Relaxed structures: P-3m1 SrMg2N2(10-11) on P41212 SiO2(001)

4 cells of SrMg2N2(10-11) on 4 of SiO2(001), with [1-210] along [110]; the film is strained by −0.8% and −2.8% in the plane and +1.4% along its normal. The learned potential PET-MAD placed the film on the substrate, for up to three pairs of terminations. DFT then relaxed up to 6 Å on each side of the interface, with the rest of the substrate held and the rest of the film rigid, and the same atoms of each slab alone.

The strained slab of P-3m1 SrMg2N2(10-11) alone (56 Mg, 56 N and 28 Sr atoms), relaxed in r2SCAN+rVV10:
140
Lattice="4.9536 4.9536 0 -9.9073 9.9073 0 0 0 32" pbc="T T F"
Mg 0.359 3.939 6.835
Mg 2.835 6.416 6.835
Mg -5.833 7.655 6.836
Mg -3.356 10.131 6.835
Sr -1.859 6.159 7.289
Sr 0.617 8.638 7.287
Sr -8.053 9.876 7.286
Sr -5.574 12.351 7.291
N -1.562 3.384 7.36
N 0.914 5.86 7.36
N -5.277 9.576 7.36
N -2.801 12.052 7.36
N 1.734 2.563 7.749
N 4.212 5.041 7.749
N -4.457 6.279 7.749
N -1.98 8.756 7.749
Mg -0.166 1.987 8.456
Mg 2.311 4.464 8.455
Mg -3.88 8.179 8.455
Mg -1.404 10.656 8.455
Mg -1.909 3.731 9.451
Mg 0.568 6.209 9.451
Mg -5.625 9.923 9.451
Mg -3.147 12.401 9.451
N -1.338 5.638 10.166
N 1.138 8.115 10.167
N -7.53 9.353 10.167
N -5.054 11.83 10.165
Sr -3.982 5.806 10.343
Sr -1.505 8.282 10.344
Sr -7.697 11.997 10.344
Sr -5.22 14.475 10.343
N -0.493 2.316 10.502
N 1.984 4.792 10.501
N -4.208 8.508 10.501
N -1.731 10.984 10.501
Mg 0.068 4.232 11.173
Mg 2.545 6.708 11.173
Mg -6.124 7.947 11.174
Mg -3.647 10.424 11.173
Mg -1.615 5.917 12.312
Mg 0.862 8.394 12.312
Mg -7.807 9.632 12.312
Mg -5.33 12.109 12.312
N -3.538 5.361 13.028
N -1.061 7.838 13.028
N -7.253 11.553 13.028
N -4.776 14.03 13.028
Sr -0.019 1.843 13.163
Sr 2.458 4.32 13.163
Sr -3.734 8.035 13.163
Sr -1.257 10.512 13.163
N -0.216 4.518 13.297
N 2.261 6.995 13.297
N -6.408 8.233 13.297
N -3.932 10.71 13.297
Mg -2.14 3.962 14.012
Mg 0.337 6.439 14.012
Mg -5.855 10.154 14.012
Mg -3.378 12.631 14.012
Mg -3.821 5.646 15.15
Mg -1.344 8.122 15.15
Mg -7.536 11.838 15.15
Mg -5.059 14.315 15.15
N 0.448 1.374 15.866
N 2.925 3.851 15.866
N -3.267 7.566 15.866
N -0.79 10.043 15.866
Sr 0.252 4.049 16.001
Sr 2.729 6.526 16.001
Sr -5.94 7.764 16.001
Sr -3.463 10.241 16.001
N -2.422 4.247 16.135
N 0.055 6.723 16.135
N -6.137 10.439 16.135
N -3.66 12.915 16.135
Mg -1.868 6.168 16.851
Mg 0.608 8.644 16.851
Mg -8.06 9.883 16.851
Mg -5.584 12.36 16.851
Mg 0.166 1.659 17.989
Mg 2.643 4.136 17.989
Mg -3.55 7.851 17.989
Mg -1.073 10.328 17.989
N 0.72 3.58 18.704
N 3.196 6.057 18.704
N -5.473 7.295 18.704
N -2.996 9.772 18.704
Sr -1.953 3.778 18.839
Sr 0.523 6.255 18.839
Sr -5.669 9.97 18.839
Sr -3.192 12.447 18.839
N -2.151 6.452 18.973
N 0.326 8.929 18.973
N -8.343 10.168 18.973
N -5.866 12.644 18.973
Mg 2.118 2.181 19.689
Mg 4.595 4.658 19.689
Mg -4.074 5.896 19.689
Mg -1.597 8.373 19.689
Mg 0.436 3.86 20.825
Mg 2.913 6.337 20.825
Mg -5.756 7.575 20.825
Mg -3.279 10.052 20.825
N -1.485 3.305 21.489
N 0.992 5.782 21.489
N -5.2 9.497 21.489
N -2.723 11.974 21.489
Sr -1.706 6.007 21.659
Sr 0.771 8.484 21.659
Sr -7.898 9.722 21.659
Sr -5.421 12.199 21.659
N 1.833 2.464 21.821
N 4.31 4.941 21.821
N -4.359 6.18 21.821
N -1.882 8.656 21.821
Mg -0.067 1.887 22.558
Mg 2.409 4.364 22.558
Mg -3.783 8.079 22.558
Mg -1.306 10.556 22.558
Mg -1.811 3.627 23.543
Mg 0.666 6.103 23.543
Mg -5.526 9.819 23.543
Mg -3.049 12.295 23.543
N -1.234 5.527 24.254
N 1.242 8.004 24.254
N -7.427 9.243 24.254
N -4.95 11.72 24.254
N -0.415 2.23 24.645
N 2.062 4.707 24.645
N -4.13 8.422 24.645
N -1.653 10.899 24.645
Sr -3.824 5.649 24.735
Sr -1.348 8.126 24.735
Sr -7.539 11.841 24.735
Sr -5.063 14.318 24.735
Mg 0.143 4.148 25.181
Mg 2.62 6.625 25.181
Mg -6.049 7.864 25.181
Mg -3.572 10.341 25.181

The interface (56 Mg, 56 N, 88 O, 44 Si and 28 Sr atoms), relaxed in r2SCAN+rVV10:
272
Lattice="4.9536 4.9536 0 -9.9073 9.9073 0 0 0 53.76" pbc="T T F"
O -1.911 6.255 7.171
O 3.043 6.255 7.171
O -6.865 11.208 7.171
O -1.911 11.208 7.171
Si -3.047 5.896 8.097
Si 1.907 5.896 8.097
Si -8.001 10.85 8.097
Si -3.047 10.85 8.097
O -3.693 4.457 8.397
O 1.261 4.457 8.397
O -8.646 9.41 8.397
O -3.693 9.41 8.397
O 1.221 1.936 9.169
O -3.732 6.889 9.169
O 1.221 6.889 9.169
O -3.732 11.843 9.169
Si -3.45 3.454 9.644
Si 1.504 3.454 9.644
Si -8.403 8.407 9.644
Si -3.45 8.407 9.644
O -1.915 3.633 10.116
O 3.039 3.633 10.116
O -6.868 8.587 10.116
O -1.915 8.587 10.116
O 0.56 3.786 10.904
O -4.394 8.74 10.904
O 0.56 8.74 10.904
O -4.393 13.693 10.904
Si -0.968 3.989 11.372
Si 3.986 3.989 11.372
Si -5.921 8.943 11.372
Si -0.968 8.943 11.372
O -1.185 5.525 11.815
O 3.769 5.525 11.815
O -6.139 10.479 11.815
O -1.185 10.479 11.815
O -1.302 3.046 12.636
O -6.256 7.999 12.636
O -1.302 7.999 12.636
O -6.256 12.953 12.636
Si -1.512 1.512 13.086
Si -6.466 6.466 13.086
Si -1.513 6.466 13.086
Si -6.466 11.42 13.086
O -3.046 6.256 13.536
O 1.908 6.256 13.536
O -7.999 11.21 13.536
O -3.046 11.21 13.536
O -0.569 1.174 14.35
O -5.523 6.128 14.35
O -0.569 6.128 14.35
O -5.523 11.082 14.35
Si 0.964 0.964 14.8
Si -3.989 5.918 14.8
Si 0.964 5.918 14.8
Si -3.989 10.872 14.8
O -3.779 4.385 15.25
O 1.174 4.385 15.25
O -8.733 9.338 15.25
O -3.779 9.338 15.25
O 1.302 1.908 16.064
O -3.651 6.862 16.064
O 1.302 6.862 16.064
O -3.651 11.815 16.064
Si -3.441 3.441 16.514
Si 1.513 3.441 16.514
Si -8.395 8.395 16.514
Si -3.441 8.395 16.514
O -1.908 3.651 16.963
O 3.046 3.651 16.963
O -6.862 8.605 16.963
O -1.908 8.605 16.963
O 0.569 3.779 17.778
O -4.385 8.733 17.778
O 0.569 8.733 17.778
O -4.385 13.687 17.778
Si -0.964 3.989 18.227
Si 3.989 3.989 18.227
Si -5.918 8.943 18.227
Si -0.964 8.943 18.227
O -1.174 5.523 18.677
O 3.779 5.523 18.677
O -6.128 10.476 18.677
O -1.174 10.476 18.677
O -1.302 3.046 19.491
O -6.256 7.999 19.491
O -1.302 7.999 19.491
O -6.256 12.953 19.491
Si -1.512 1.512 19.941
Si -6.466 6.466 19.941
Si -1.513 6.466 19.941
Si -6.466 11.42 19.941
O -3.076 6.25 20.222
O -8.014 11.234 20.373
O 1.919 6.288 20.466
O -3.018 11.148 20.483
O -0.562 1.126 21.201
O -0.594 6.082 21.209
O -5.473 6.203 21.207
O -5.555 11.051 21.191
Si -3.916 5.958 21.563
Si -8.925 10.846 21.641
Si 0.936 5.982 21.712
Si -4.046 10.79 21.695
O -3.713 4.396 21.946
O -8.648 9.332 22.117
O 1.211 4.469 22.235
O -3.963 9.264 22.173
O -3.272 6.853 22.74
O 1.277 1.915 22.905
O 1.122 6.966 22.979
O -3.858 11.774 22.956
Si 1.366 8.533 23.331
Si -3.4 13.263 23.345
Si 1.481 3.419 23.417
Si -3.405 8.345 23.404
O -1.997 3.609 23.792
O -6.823 8.268 23.755
O -2.019 9.015 23.858
O 3.006 3.56 23.968
O 0.466 9.149 24.482
O -4.428 8.137 24.628
O -4.367 13.772 24.585
O 0.466 3.708 24.665
Si -1.047 4.154 24.932
Si 4.053 4.27 24.948
Si -5.906 7.401 24.864
Si -1.01 9.871 24.878
O 3.663 5.359 25.944
O -1.44 5.107 26.049
O -6.409 7.696 26.322
O -1.327 9.615 26.397
Mg -7.239 8.476 27.925
Mg -1.276 4.94 28.03
Sr -5.266 6.196 28.207
Mg 1.232 7.344 28.202
Mg -4.889 11.072 28.218
Sr -2.657 8.75 28.272
Sr 3.495 5.157 28.447
Sr 0.958 2.711 28.592
N -1.794 2.987 28.72
N 0.662 5.434 28.761
N -5.493 9.22 28.785
N -3.034 11.68 28.801
N -2.63 6.264 29.095
N -8.83 10.047 29.093
N -6.305 12.473 29.073
N -0.108 8.679 29.191
Mg -3.173 4.384 29.803
Mg -0.737 6.793 29.831
Mg -6.915 10.504 29.754
Mg -4.335 13.083 29.759
Mg -1.455 2.611 30.788
Mg 1.052 5.1 30.803
Mg -5.129 8.778 30.752
Mg -2.663 11.259 30.777
N 0.442 3.209 31.555
N 2.914 5.697 31.593
N -5.763 6.932 31.618
N -3.284 9.404 31.617
Sr -6.789 12.939 31.649
Sr -3.137 6.769 31.656
Sr -0.638 9.232 31.661
Sr -9.299 10.478 31.688
N -2.873 4.052 31.874
N -0.408 6.522 31.895
N -6.616 10.266 31.866
N -4.132 12.745 31.872
Mg -0.962 4.607 32.54
Mg 1.516 7.089 32.549
Mg -7.146 8.326 32.531
Mg -4.675 10.796 32.528
Mg 0.723 2.927 33.693
Mg 3.2 5.404 33.693
Mg -5.469 6.642 33.693
Mg -2.992 9.119 33.693
N 0.167 1.004 34.409
N 2.644 3.481 34.409
N -3.548 7.196 34.409
N -1.071 9.673 34.409
Sr -3.35 4.523 34.544
Sr -0.873 7 34.544
Sr -7.065 10.715 34.544
Sr -4.588 13.192 34.544
N -0.675 4.325 34.678
N 1.801 6.802 34.678
N -6.868 8.041 34.678
N -4.391 10.518 34.678
Mg -1.232 2.402 35.394
Mg 1.245 4.879 35.394
Mg -4.947 8.594 35.394
Mg -2.47 11.071 35.394
Mg 0.452 0.721 36.532
Mg 2.929 3.198 36.532
Mg -3.263 6.913 36.532
Mg -0.786 9.39 36.532
N -3.819 4.99 37.247
N -1.342 7.467 37.247
N -7.534 11.182 37.247
N -5.057 13.659 37.247
Sr -1.144 4.794 37.382
Sr 1.333 7.271 37.382
Sr -7.336 8.509 37.382
Sr -4.859 10.986 37.382
N -0.947 2.12 37.516
N 1.53 4.597 37.516
N -4.662 8.312 37.516
N -2.185 10.789 37.516
Mg 0.974 2.673 38.232
Mg 3.451 5.15 38.232
Mg -5.218 6.389 38.232
Mg -2.741 8.866 38.232
Mg -3.534 4.707 39.37
Mg -1.057 7.184 39.37
Mg -7.249 10.9 39.37
Mg -4.772 13.376 39.37
N -1.613 5.261 40.086
N 0.863 7.738 40.086
N -7.805 8.977 40.086
N -5.329 11.453 40.086
Sr -1.415 2.588 40.22
Sr 1.061 5.065 40.22
Sr -5.131 8.78 40.22
Sr -2.654 11.257 40.22
N 1.259 2.391 40.354
N 3.736 4.868 40.354
N -4.933 6.106 40.354
N -2.456 8.583 40.354
Mg -3.012 6.66 41.07
Mg -0.535 9.137 41.07
Mg -9.204 10.375 41.07
Mg -6.728 12.852 41.07
Mg -1.333 4.978 42.206
Mg 1.144 7.455 42.206
Mg -7.525 8.693 42.206
Mg -5.048 11.17 42.206
N -1.889 3.057 42.87
N 0.588 5.534 42.87
N -5.604 9.249 42.87
N -3.127 11.726 42.87
Sr 0.814 2.836 43.04
Sr 3.29 5.312 43.04
Sr -5.378 6.551 43.04
Sr -2.902 9.028 43.04
N -2.729 6.375 43.202
N -0.252 8.852 43.202
N -8.921 10.09 43.202
N -6.444 12.567 43.202
Mg -3.306 4.474 43.94
Mg -0.829 6.951 43.94
Mg -7.021 10.666 43.94
Mg -4.545 13.143 43.94
Mg -1.567 2.731 44.924
Mg 0.91 5.208 44.924
Mg -5.282 8.923 44.924
Mg -2.805 11.4 44.924
N 0.334 3.307 45.635
N 2.811 5.784 45.635
N -5.858 7.023 45.635
N -3.381 9.499 45.635
N -2.963 4.127 46.027
N -0.487 6.604 46.027
N -6.679 10.319 46.027
N -4.202 12.796 46.027
Sr 0.456 0.718 46.116
Sr 2.933 3.194 46.116
Sr -3.259 6.91 46.116
Sr -0.783 9.386 46.116
Mg -1.045 4.685 46.562
Mg 1.432 7.162 46.562
Mg -7.237 8.4 46.562
Mg -4.76 10.877 46.562
